Relaxed point defects in CsIrS2O8 (R-3)

Each is one defect in a periodic cell, named by the atoms that it adds and removes. Nearby atoms may have rearranged, and its site needn't be the most stable one. Unless it was free, the lattice is the bulk crystal's, which may come from another functional.

Ir in place of one S atom (Cs4Ir5O32S7, charge -1), loosely relaxed in r2SCAN:
48
Lattice="-9.5701 0 0 -4.785 -8.2879 0 -4.785 -2.7626 9.052" pbc="T T T"
Ir -14.356 -8.285 0.019
Ir -4.76 -0.016 0.015
O -5.781 -6.97 1.242
O -12.728 -8.076 1.258
O -7.956 -8.077 1.309
O -10.54 -6.999 1.27
O -12.595 -5.643 1.277
O -7.807 -5.618 1.284
O -5.484 -3.986 1.288
O -10.37 -3.943 1.263
O -8.167 -2.845 1.283
O -3.377 -2.769 1.317
O -10.207 -1.509 1.257
O -5.485 -1.548 1.327
S -11.946 -6.898 1.738
S -7.182 -6.882 1.747
S -9.583 -2.778 1.737
S -4.785 -2.776 1.779
O -11.942 -6.901 3.19
O -7.155 -6.871 3.198
O -9.594 -2.783 3.189
O -4.791 -2.8 3.239
Cs -7.142 -1.415 4.382
Cs -2.449 -1.39 4.402
Cs -9.567 -5.524 4.533
Cs -4.765 -5.498 4.466
O -14.348 -8.328 5.24
O -9.575 -8.284 5.87
O -11.954 -4.131 5.877
O -7.193 -4.127 5.873
Ir -14.351 -8.308 7.015
S -9.6 -8.279 7.322
S -7.173 -4.163 7.324
S -11.938 -4.121 7.329
O -8.979 -9.543 7.805
O -11.018 -8.186 7.769
O -8.842 -7.101 7.818
O -11.304 -5.373 7.818
O -6.544 -5.441 7.759
O -8.568 -4.099 7.833
O -13.342 -4.024 7.814
O -6.384 -2.999 7.81
O -11.145 -2.944 7.784
O -13.498 -9.65 8.029
O -15.976 -8.333 7.981
O -13.608 -6.874 8.005
Ir -11.969 -6.885 9.05
Ir -7.197 -6.912 9.043

Ir in place of one S atom (Cs4Ir5O32S7, charge -2, atomic moments summing to 0.8 μB), relaxed in r2SCAN:
48
Lattice="-9.5701 0 0 -4.785 -8.2879 0 -4.785 -2.7626 9.052" pbc="T T T"
Ir -14.354 -8.287 0.04
Ir -9.558 -8.266 0.04
O -8.173 -2.838 1.223
O -12.732 -8.072 1.304
O -7.945 -8.061 1.316
O -10.539 -7.004 1.336
O -5.772 -6.971 1.284
O -12.594 -5.646 1.262
O -7.801 -5.607 1.274
O -10.37 -3.952 1.274
O -5.477 -3.992 1.281
O -3.385 -2.761 1.342
O -10.207 -1.516 1.29
O -5.496 -1.558 1.384
S -9.566 -2.795 1.728
S -11.952 -6.883 1.765
S -7.185 -6.862 1.757
S -4.791 -2.793 1.805
O -11.964 -6.848 3.219
O -7.187 -6.828 3.211
O -9.532 -2.827 3.182
O -4.802 -2.852 3.27
Cs -2.442 -1.39 4.316
Cs -7.124 -1.408 4.392
Cs -14.343 -5.49 4.591
Cs -9.582 -5.529 4.62
O -14.363 -8.353 5.057
O -9.549 -8.333 5.857
O -11.952 -4.056 5.88
O -7.213 -4.091 5.887
Ir -14.362 -8.331 6.861
S -9.574 -8.301 7.312
S -11.951 -4.105 7.335
S -7.184 -4.141 7.341
O -8.96 -9.56 7.816
O -10.988 -8.206 7.753
O -8.809 -7.119 7.782
O -11.328 -5.384 7.762
O -6.548 -5.42 7.753
O -13.363 -4.028 7.809
O -6.38 -2.984 7.824
O -13.623 -6.897 7.921
O -8.571 -4.077 7.859
O -11.186 -2.948 7.85
O -13.509 -9.624 8.006
O -15.935 -8.367 7.968
Ir -16.735 -6.924 9.03
Ir -11.985 -6.907 9.007

S in place of one Ir atom (Cs4Ir3O32S9, charge +1), loosely relaxed in r2SCAN:
48
Lattice="-9.5701 0 0 -4.785 -8.2879 0 -4.785 -2.7626 9.052" pbc="T T T"
Ir -9.56 -8.273 0.034
Ir -7.121 -4.206 0.063
O -10.167 -1.454 0.928
O -12.653 -5.825 1
O -3.347 -2.889 1.101
O -7.924 -8.094 1.184
O -10.481 -6.942 1.227
O -10.337 -3.91 1.186
O -5.384 -1.552 1.241
O -7.837 -5.623 1.316
O -5.532 -3.978 1.336
O -8.143 -2.865 1.296
O -12.566 -8.213 1.411
O -5.835 -7.049 1.586
S -11.917 -6.939 1.697
S -9.551 -2.794 1.67
S -4.703 -2.795 1.711
S -7.254 -6.91 1.846
O -11.886 -6.664 3.122
O -9.734 -2.493 3.05
O -4.586 -2.766 3.152
O -7.561 -6.934 3.266
Cs -11.875 -9.545 4.25
Cs -4.867 -5.64 4.257
Cs -9.654 -5.357 4.579
Cs -7.287 -9.507 4.758
O -14.179 -8.29 5.876
O -9.954 -7.964 5.865
O -6.943 -3.93 5.942
O -12.29 -4.093 6.005
S -9.611 -8.275 7.24
S -14.27 -8.323 7.317
S -7.099 -4.217 7.33
O -8.918 -9.546 7.365
S -11.995 -4.136 7.4
O -15.712 -8.273 7.705
O -8.758 -7.106 7.699
O -6.499 -5.496 7.703
O -13.661 -9.592 7.811
O -11.393 -5.382 7.849
O -8.439 -4.025 7.839
O -13.558 -7.149 7.899
O -11.263 -2.96 7.855
O -10.858 -8.36 8.081
O -13.49 -4.143 8.087
O -6.154 -3.061 8.05
Ir -16.746 -7.017 8.958
S -14.407 -3.097 8.956

One Cs vacancy (Cs10Ir11O88S22, charge -1), loosely relaxed in r2SCAN:
131
Lattice="9.5701 -8.2879 0 -9.5701 -2.7626 9.052 -2.3925 -9.6693 -9.052" pbc="T T T"
Ir -2.39 -9.673 -9.047
O 6.195 -16.653 -7.8
O 4.151 -15.316 -7.791
O 1.63 -13.607 -7.791
O -0.757 -9.471 -7.804
S 4.788 -16.576 -7.318
S 2.401 -12.422 -7.32
O 4.794 -16.577 -5.868
O -2.391 -12.446 -5.869
O 2.409 -12.423 -5.87
O 0.009 -8.294 -5.871
Cs 2.393 -15.192 -4.529
Cs -4.8 -11.059 -4.531
Cs 0.002 -11.059 -4.52
Cs 4.839 -10.959 -4.516
Cs -2.382 -6.897 -4.512
O 2.375 -17.958 -3.173
O -4.792 -13.808 -3.17
O -0.015 -13.831 -3.175
O 4.783 -13.796 -3.18
O -2.396 -9.672 -3.18
O 2.394 -9.672 -3.172
O 0.021 -5.505 -3.171
S -2.407 -17.962 -1.714
S -4.789 -13.812 -1.721
S -0.009 -13.825 -1.726
S 4.785 -13.808 -1.73
S -7.189 -9.67 -1.724
S -2.395 -9.67 -1.729
S 2.394 -9.671 -1.723
S 7.185 -9.657 -1.712
S 0.011 -5.515 -1.722
O 0.764 -12.639 -1.258
O -6.542 -10.927 -1.251
O -1.759 -10.929 -1.253
O -3.804 -9.59 -1.253
O -1.62 -8.489 -1.257
O -4.147 -6.782 -1.261
O -1.402 -5.44 -1.252
O -1.756 -19.221 -1.236
O -3.804 -17.899 -1.206
O 0.975 -17.893 -1.236
O -1.641 -16.777 -1.208
O -4.149 -15.069 -1.242
O 0.634 -15.08 -1.243
O -6.196 -13.738 -1.237
O -1.412 -13.748 -1.237
O 3.378 -13.74 -1.247
O -8.803 -12.628 -1.234
O -4.022 -12.628 -1.245
O 5.554 -12.627 -1.246
O 3.032 -10.93 -1.244
O 7.829 -10.91 -1.207
O 0.986 -9.599 -1.247
O 5.77 -9.594 -1.228
O -6.422 -8.488 -1.245
O 3.164 -8.491 -1.24
O 7.938 -8.477 -1.206
O 0.643 -6.776 -1.246
O 5.438 -6.773 -1.199
O 3.385 -5.458 -1.212
O 0.776 -4.336 -1.228
Ir -4.783 -16.576 0.003
Ir -0.007 -16.582 0.007
Ir -7.173 -12.426 0.006
Ir -2.396 -12.431 0.003
Ir 2.381 -12.433 -0.004
Ir -4.788 -8.284 -0.004
Ir -0.001 -8.286 -0.002
Ir 4.787 -8.289 0.006
Ir -2.393 -4.145 0.002
Ir 2.401 -4.144 0.011
O -5.766 -15.258 1.243
O -0.984 -15.269 1.248
O -3.032 -13.938 1.247
O 1.743 -13.94 1.235
O -5.544 -12.23 1.228
O -0.772 -12.235 1.235
O 4.004 -12.241 1.241
O -3.379 -11.108 1.21
O 1.401 -11.118 1.222
O -5.426 -9.787 1.236
O -0.652 -9.801 1.206
O 4.139 -9.803 1.245
O -7.944 -8.092 1.242
O -3.152 -8.098 1.204
O 1.622 -8.09 1.245
O -5.774 -6.978 1.241
O -0.986 -6.981 1.232
O -3.045 -5.665 1.216
O 1.752 -5.652 1.246
O 1.406 -2.834 1.25
O -3.162 -16.377 1.256
O -7.811 -13.927 1.259
O -8.154 -11.116 1.25
O -10.208 -9.794 1.263
O 6.406 -8.088 1.262
O 3.8 -6.982 1.255
O -0.772 -3.947 1.253
O -3.386 -2.85 1.255
O -0.638 -1.504 1.266
S -2.393 -15.194 1.728
S -9.562 -11.052 1.732
S 4.772 -11.061 1.729
S -4.773 -11.042 1.724
S -0.012 -11.041 1.719
S -7.182 -6.905 1.722
S -2.401 -6.921 1.717
S 2.391 -6.909 1.727
S -0.002 -2.766 1.733
O -2.391 -15.194 3.177
O -4.779 -11.054 3.161
O 0 -11.039 3.157
O -7.19 -6.898 3.17
O -2.408 -6.911 3.154
O 2.389 -6.906 3.177
O -4.805 -2.776 3.177
Cs -0.034 -13.726 4.522
Cs -7.085 -9.669 4.523
Cs 2.294 -9.679 4.538
Cs -4.743 -5.611 4.529
Cs -0.061 -5.609 4.511
O -2.379 -12.436 5.902
O -4.792 -8.301 5.901
O -0.004 -8.271 5.9
O -7.158 -4.158 5.89
S -4.774 -8.297 7.339
S -7.171 -4.147 7.338
O -4.012 -7.102 7.819
O -6.526 -5.397 7.829
O -8.582 -4.073 7.812
